Tetragonal Ni2Ag2Zn from first principles

Ni2Ag2Zn was built from Pd2Au2Zn (I4/mmm; itself a constructed crystal) by replacing Au by Ag, then replacing Pd by Ni.

Structure relaxed by r2SCAN in our DFT code. Relaxed separately: the hybrid HSE06 (our DFT code), PBEsol (our DFT code) and the machine-learned potential PET-OMat-S.

Computing times, on virtual CPUs of a shared AMD EPYC server
Method | k-points | One run
r2SCAN (our DFT code) | 12×12×12 | 55 s on 1 CPU
PBEsol (our DFT code) | 12×12×12 | 39 s on 1 CPU
LAK (VASP) | 12×12×12 | not given
HSE06 (our DFT code) | 10×10×10 | 34 s on 8 CPUs
PET-OMat-S | n/a | under 1 s on 1 CPU
One run is the wall time to compute the 5-atom cell from scratch, at fixed geometry with those k-points, plus any analysis of its bands, orbitals and charges, which differs between methods.

The properties listed below are for a state with no moment on Ni. HSE06 tends to make a metal's bands too wide and its moments too large, so a GGA is often nearer to measurement. The density of states is a broadened average over interpolated bands, and can be 20% or more from the value at the Fermi level itself.

Tetragonal, I4/mmm (No. 139), with a = 2.812 Å, c = 17.137 Å
Zn 2a (0, 0, 0)
Ni 4e (0, 0, 0.4170)
Ag 4e (0, 0, 0.1880)

Property | r2SCAN | HSE06 | PBEsol | PET-OMat-S
Formation energy (eV/atom) | 0.026 | 0.031 | −0.009 | −0.004
Volume per atom (Å³) | 13.56 | 13.83 | 13.28 | 14.00
Bulk modulus (GPa) | n/a | 122 | 153 | 122
Density of states at E_F (states/eV per atom) | 0.38 | 0.25 | 0.40 | n/a
Shear modulus (GPa) | n/a | 48 | 51 | 43
Debye temperature from elasticity (K) | n/a | 311 | 320 | 294
Highest phonon at Γ (cm⁻¹) | 246 | 236 | 252 | 234

It has no band gap in r2SCAN, and the states at the Fermi level are mainly Ni d. It has none in HSE06 either.

At 0 K, r2SCAN finds no imaginary vibration at the zone centre, though PET-OMat-S finds a vibration that is very soft or unstable. In r2SCAN it is unstable against its elements.